Relaxed crystal structures

Mg4Te3S (R3m), relaxed in r2SCAN+rVV10:
{"group": "R3m", "cell": {"a": 4.406, "c": 43.454}, "sites": [["Mg", "3a", 0, 0, 0], ["Mg", "3a", 0, 0, 0.2456], ["Mg", "3a", 0, 0, 0.4911], ["Mg", "3a", 0, 0, 0.7364], ["Te", "3a", 0, 0, 0.1816], ["Te", "3a", 0, 0, 0.4271], ["Te", "3a", 0, 0, 0.936], ["S", "3a", 0, 0, 0.6803]]}

Ca4Se3S (R3m), relaxed in r2SCAN+rVV10:
{"group": "R3m", "cell": {"a": 4.565, "c": 44.879}, "sites": [["Ca", "3a", 0, 0, 0], ["Ca", "3a", 0, 0, 0.2484], ["Ca", "3a", 0, 0, 0.4966], ["Ca", "3a", 0, 0, 0.745], ["Se", "3a", 0, 0, 0.1853], ["Se", "3a", 0, 0, 0.4336], ["Se", "3a", 0, 0, 0.9371], ["S", "3a", 0, 0, 0.6847]]}

Ca4Te3S (R3m), relaxed in r2SCAN+rVV10:
{"group": "R3m", "cell": {"a": 4.795, "c": 48.203}, "sites": [["Ca", "3a", 0, 0, 0], ["Ca", "3a", 0, 0, 0.2457], ["Ca", "3a", 0, 0, 0.4909], ["Ca", "3a", 0, 0, 0.7365], ["Te", "3a", 0, 0, 0.1824], ["Te", "3a", 0, 0, 0.4277], ["Te", "3a", 0, 0, 0.9371], ["S", "3a", 0, 0, 0.6807]]}

Ca4Te3S (R3m), relaxed in r2SCAN:
{"group": "R3m", "cell": {"a": 4.823, "c": 48.333}, "sites": [["Ca", "3a", 0, 0, 0], ["Ca", "3a", 0, 0, 0.2458], ["Ca", "3a", 0, 0, 0.4911], ["Ca", "3a", 0, 0, 0.7367], ["Te", "3a", 0, 0, 0.1823], ["Te", "3a", 0, 0, 0.4276], ["Te", "3a", 0, 0, 0.9369], ["S", "3a", 0, 0, 0.6808]]}

Ca4TeSe3 (R3m), relaxed in r2SCAN+rVV10:
{"group": "R3m", "cell": {"a": 4.692, "c": 46.36}, "sites": [["Ca", "3a", 0, 0, 0], ["Ca", "3a", 0, 0, 0.253], ["Ca", "3a", 0, 0, 0.5065], ["Ca", "3a", 0, 0, 0.7597], ["Se", "3a", 0, 0, 0.1922], ["Se", "3a", 0, 0, 0.4455], ["Se", "3a", 0, 0, 0.9388], ["Te", "3a", 0, 0, 0.694]]}
